Relaxed structures from a DFT study of a free-standing (010) film of 6 cation layers cut from antipolar orthorhombic (Pbca) ZrO2; indexed on a 10.1 × 5.3 × 5.1 Å cell, at -3% biaxial strain, bare

They can include metastable forms, forms that only their symmetry keeps from distorting, and reference structures, such as a clean host or a free molecule. Many lattices were held, and may come from another functional. Learned potentials proposed many of the starting structures, and made any amorphous part.

A bulk crystal (ZrO2), relaxed in r2SCAN+rVV10 with the lattice of the film's plane held:
{"group": "Pbca", "cell": {"a": 4.933, "b": 9.766, "c": 5.38}, "sites": [["O", "8c", 0.0029, 0.0268, 0.2369], ["O", "8c", 0.1541, 0.7035, 0.8841], ["Zr", "8c", 0.2445, 0.1143, 0.5358]]}

A film (48 O and 24 Zr atoms), relaxed in r2SCAN+rVV10:
72
Lattice="4.9327 0 0 0 9.7664 0 0 0 29.7" pbc="T T F"
O 2.604 0.075 6.994
O 4.794 4.959 6.994
O 1.963 2.906 7.405
O 0.502 7.789 7.405
Zr 3.676 3.736 8.037
Zr 3.722 8.62 8.037
Zr 1.477 1.189 8.248
Zr 0.988 6.072 8.248
O 4.378 1.952 8.59
O 3.019 6.835 8.589
O 4.865 4.638 9.539
O 2.386 4.683 9.485
O 2.533 9.521 9.539
O 0.08 9.567 9.485
O 1.886 2.073 10.116
O 0.579 6.956 10.116
Zr 3.762 1.109 10.606
Zr 3.636 5.992 10.606
Zr 1.197 3.78 10.996
Zr 1.268 8.663 10.996
O 4.227 2.88 11.448
O 3.171 7.763 11.448
O 0.049 0.258 12.078
O 2.416 5.142 12.078
O 2.521 0.287 12.237
O 4.876 5.171 12.238
O 1.725 2.894 12.87
O 0.74 7.777 12.871
Zr 3.67 3.766 13.31
Zr 3.728 8.649 13.31
Zr 1.235 1.12 13.7
Zr 1.231 6.003 13.7
O 4.2 1.997 14.131
O 3.198 6.88 14.131
O 4.932 4.623 14.789
O 2.466 9.506 14.79
O 2.466 4.623 14.911
O 0 9.506 14.91
O 1.734 1.997 15.569
O 0.732 6.88 15.569
Zr 3.701 1.12 16
Zr 3.697 6.003 16
Zr 1.204 3.766 16.39
Zr 1.262 8.649 16.39
O 4.192 2.894 16.83
O 3.207 7.777 16.829
O 0.055 0.287 17.462
O 2.41 5.171 17.462
O 2.516 0.258 17.622
O 4.882 5.142 17.622
O 1.761 2.88 18.252
O 0.705 7.763 18.252
Zr 3.664 3.78 18.704
Zr 3.735 8.663 18.704
Zr 1.296 1.109 19.094
Zr 1.17 5.992 19.094
O 4.353 2.073 19.584
O 3.046 6.956 19.584
O 2.399 4.638 20.161
O 4.852 4.683 20.215
O 0.067 9.521 20.161
O 2.546 9.567 20.215
O 1.913 1.952 21.11
O 0.553 6.835 21.111
Zr 3.944 1.189 21.452
Zr 3.455 6.072 21.452
Zr 1.21 3.736 21.663
Zr 1.256 8.619 21.663
O 4.43 2.906 22.295
O 2.969 7.79 22.294
O 0.138 0.075 22.706
O 2.329 4.958 22.706

A film (48 O and 24 Zr atoms), relaxed in r2SCAN+rVV10:
72
Lattice="4.9327 0 0 0 9.7664 0 0 0 29.7" pbc="T T F"
O 2.603 0.069 6.986
O 4.791 4.955 6.985
O 1.96 2.9 7.395
O 0.502 7.786 7.402
Zr 3.674 3.729 8.028
Zr 3.72 8.616 8.033
Zr 1.473 1.183 8.238
Zr 0.986 6.067 8.24
O 4.376 1.944 8.578
O 3.018 6.832 8.586
O 4.862 4.636 9.527
O 2.384 4.678 9.474
O 2.528 9.514 9.533
O 0.076 9.56 9.483
O 1.883 2.067 10.103
O 0.582 6.948 10.115
Zr 3.757 1.102 10.6
Zr 3.635 5.987 10.598
Zr 1.193 3.775 10.982
Zr 1.268 8.658 10.993
O 4.221 2.876 11.429
O 3.175 7.759 11.446
O 0.044 0.247 12.072
O 2.414 5.138 12.065
O 2.517 0.283 12.229
O 4.876 5.162 12.23
O 1.716 2.89 12.847
O 0.753 7.779 12.884
Zr 3.665 3.753 13.299
Zr 3.73 8.646 13.303
Zr 1.224 1.124 13.69
Zr 1.24 5.99 13.685
O 4.182 1.984 14.11
O 3.234 6.865 14.115
O 4.923 4.625 14.783
O 2.45 9.484 14.772
O 2.465 4.61 14.884
O 4.927 9.519 14.931
O 1.733 2.02 15.517
O 0.839 6.823 15.601
Zr 3.672 1.107 16.009
Zr 3.704 5.998 15.987
Zr 1.196 3.776 16.369
Zr 1.282 8.635 16.357
O 3.46 7.83 16.746
O 4.206 2.853 16.831
O 2.402 5.203 17.436
O 2.415 0.349 17.493
O 4.886 0.118 17.587
O 4.868 5.09 17.659
O 1.76 2.861 18.184
O 1.472 7.82 18.296
Zr 3.591 3.768 18.721
Zr 3.557 8.628 18.699
Zr 1.146 1.13 19.036
Zr 1.114 6.036 19.08
O 4.298 2.105 19.573
O 4.14 6.926 19.553
O 2.356 4.699 20.065
O 2.375 9.573 20.065
O 4.833 4.738 20.529
O 4.846 9.604 20.488
O 1.933 2.158 20.809
O 1.849 7.022 20.893
Zr 3.526 1.138 21.49
Zr 3.496 6.033 21.511
Zr 1.138 3.688 21.73
Zr 1.117 8.604 21.759
O 4.621 2.479 22.461
O 4.541 7.436 22.459
O 2.382 0.017 22.712
O 2.397 4.843 22.715

A film (48 O and 24 Zr atoms), relaxed in r2SCAN+rVV10:
72
Lattice="4.9327 0 0 0 9.7664 0 0 0 29.7" pbc="T T F"
O 2.539 4.89 6.977
O 2.521 9.713 6.976
O 0.378 2.541 7.231
O 0.303 7.352 7.233
Zr 3.801 3.708 7.93
Zr 3.783 8.561 7.959
Zr 1.421 1.137 8.179
Zr 1.398 6.01 8.201
O 3.069 2.125 8.796
O 2.992 7.03 8.883
O 0.077 4.709 9.2
O 0.088 9.606 9.163
O 2.549 4.677 9.62
O 2.564 9.569 9.627
O 0.776 2.031 10.133
O 0.634 6.97 10.128
Zr 3.806 1.14 10.611
Zr 3.779 5.999 10.652
Zr 1.361 3.734 10.984
Zr 1.338 8.637 10.976
O 3.444 2.924 11.391
O 3.175 7.732 11.511
O 0.053 0.186 12.03
O 0.04 4.997 12.103
O 2.511 5.214 12.192
O 2.521 0.307 12.254
O 1.432 2.935 12.928
O 0.747 7.736 12.887
Zr 3.652 3.732 13.331
Zr 3.735 8.645 13.323
Zr 1.212 1.107 13.699
Zr 1.272 5.97 13.68
O 4.059 1.914 14.077
O 3.247 6.87 14.161
O 0 4.629 14.765
O 2.446 9.455 14.8
O 2.484 4.572 14.901
O 4.93 9.513 14.936
O 1.685 1.987 15.539
O 0.873 6.797 15.623
Zr 3.658 1.087 16.021
Zr 3.719 5.99 16.001
Zr 1.196 3.762 16.378
Zr 1.278 8.615 16.37
O 4.185 2.853 16.814
O 3.502 7.818 16.772
O 2.41 5.19 17.446
O 2.419 0.33 17.508
O 4.89 0.114 17.598
O 4.878 5.069 17.671
O 1.757 2.849 18.19
O 1.49 7.807 18.309
Zr 3.593 3.754 18.725
Zr 3.569 8.617 18.716
Zr 1.152 1.116 19.049
Zr 1.126 6.023 19.09
O 4.298 2.088 19.573
O 4.157 6.915 19.568
O 2.368 4.686 20.074
O 2.382 9.561 20.08
O 4.844 4.724 20.539
O 4.854 9.593 20.502
O 1.939 2.147 20.818
O 1.863 7.01 20.904
Zr 3.534 1.128 21.499
Zr 3.511 6.021 21.522
Zr 1.149 3.678 21.742
Zr 1.13 8.591 21.77
O 4.629 2.469 22.469
O 4.555 7.423 22.472
O 2.393 0.006 22.723
O 2.41 4.832 22.724
